Relaxed structures from a DFT study of Pd at the coincidence interface of Cu(111) with Ru(0001)

They can include metastable forms and reference structures, such as a clean host or a free molecule. Learned potentials proposed many of the starting structures, and made any amorphous part.

A slab (Cu91PdRu48), relaxed in r2SCAN with the first 25 atoms held:
140
Lattice="8.8487 2.1895 0 -6.3205 6.5684 0 0 0 34.05" pbc="T T F"
Ru 1.866 1.82 12.896
Ru -0.639 2.51 12.896
Ru 6.286 2.876 12.884
Ru 3.737 3.631 12.874
Ru 1.248 4.398 12.884
Ru -1.245 5.075 12.879
Ru 5.706 5.415 12.874
Ru -3.764 5.81 12.884
Ru 3.176 6.228 12.874
Ru -6.305 6.564 12.896
Ru 0.625 6.947 12.879
Ru -1.93 7.631 12.879
Cu 0.414 1.442 15.114
Cu 5.542 1.466 15.132
Cu 0.399 5.747 15.132
Cu -2.17 5.871 15.132
Cu 3.009 1.429 15.15
Cu 1.751 3.516 15.176
Cu -0.872 3.696 15.15
Cu 6.798 3.752 15.176
Cu -4.779 5.815 15.176
Cu 1.633 7.959 15.15
Cu 4.342 3.646 15.269
Cu -3.458 3.742 15.269
Cu 2.887 5.697 15.269
Pd 0.405 1.439 4.388
Ru 3.359 2.174 6.5
Ru 0.83 2.909 6.489
Ru 7.776 3.26 6.492
Ru -1.698 3.628 6.499
Ru 5.257 3.992 6.512
Ru 2.724 4.726 6.512
Ru 0.202 5.453 6.506
Ru -2.332 6.184 6.507
Ru 4.627 6.553 6.511
Ru -4.848 6.913 6.49
Ru 2.1 7.28 6.499
Ru -0.433 8.012 6.507
Ru 1.884 1.808 8.613
Ru -0.642 2.534 8.613
Ru 6.295 2.899 8.627
Ru 3.777 3.634 8.597
Ru 1.26 4.374 8.625
Ru -1.272 5.088 8.591
Ru 5.677 5.45 8.596
Ru -3.794 5.809 8.626
Ru 3.155 6.187 8.596
Ru 0.623 6.919 8.59
Ru -1.91 7.644 8.591
Ru 2.52 8.741 8.613
Ru 3.363 2.172 10.771
Ru 0.833 2.909 10.774
Ru 7.782 3.262 10.775
Ru -1.692 3.631 10.771
Ru 5.254 3.991 10.791
Ru 2.729 4.734 10.79
Ru 0.199 5.463 10.755
Ru -2.317 6.186 10.755
Ru 4.635 6.548 10.79
Ru -4.847 6.914 10.774
Ru 2.099 7.281 10.771
Ru -0.432 8.002 10.756
Cu 1.682 0.729 17.212
Cu 0.393 2.889 17.212
Cu 8.016 2.883 17.212
Cu -0.877 5.096 17.23
Cu 0.42 7.249 17.229
Cu -2.094 7.296 17.229
Cu -2.122 2.916 17.258
Cu 2.962 2.894 17.257
Cu 5.521 2.888 17.27
Cu 1.644 5.048 17.27
Cu -3.395 5.136 17.271
Cu 4.206 5.087 17.315
Cu 2.93 7.26 17.258
Cu -0.855 2.154 19.299
Cu 1.67 2.171 19.299
Cu 4.213 2.168 19.315
Cu 6.75 2.15 19.31
Cu 0.392 4.344 19.309
Cu 2.933 4.35 19.332
Cu 5.475 4.348 19.333
Cu -2.125 4.358 19.316
Cu -5.899 6.544 19.299
Cu -0.852 6.542 19.304
Cu 1.676 6.532 19.315
Cu -3.378 6.564 19.31
Cu 4.205 6.55 19.333
Cu 0.409 1.427 21.369
Cu 2.936 1.434 21.375
Cu 5.468 1.427 21.375
Cu -3.383 3.617 21.387
Cu -0.86 3.612 21.375
Cu 1.667 3.616 21.378
Cu 4.201 3.617 21.386
Cu 6.733 3.612 21.379
Cu -4.645 5.812 21.379
Cu -2.12 5.81 21.375
Cu 0.407 5.804 21.375
Cu 2.937 5.806 21.387
Cu 1.679 7.994 21.375
Cu 1.67 0.698 23.44
Cu -2.122 2.884 23.444
Cu 0.404 2.885 23.44
Cu 2.933 2.887 23.444
Cu 5.463 2.885 23.443
Cu 7.992 2.885 23.44
Cu -3.386 5.077 23.443
Cu -0.859 5.074 23.439
Cu 1.668 5.075 23.443
Cu 4.198 5.075 23.448
Cu -2.122 7.266 23.439
Cu 0.407 7.264 23.439
Cu 2.935 7.266 23.444
Cu -0.861 2.148 25.499
Cu 1.667 2.148 25.499
Cu 4.195 2.148 25.499
Cu 6.724 2.148 25.498
Cu -2.125 4.338 25.499
Cu 0.402 4.337 25.498
Cu 2.931 4.338 25.502
Cu 5.46 4.337 25.502
Cu -5.917 6.528 25.499
Cu -3.389 6.528 25.498
Cu -0.861 6.527 25.496
Cu 1.667 6.527 25.499
Cu 4.196 6.528 25.502
Cu 0.403 1.416 27.541
Cu 2.931 1.416 27.54
Cu 5.46 1.415 27.54
Cu -3.388 3.605 27.543
Cu -0.861 3.605 27.541
Cu 1.667 3.605 27.542
Cu 4.196 3.605 27.543
Cu 6.724 3.604 27.542
Cu -4.653 5.795 27.542
Cu -2.125 5.795 27.54
Cu 0.403 5.794 27.54
Cu 2.931 5.795 27.543
Cu 1.668 7.984 27.541
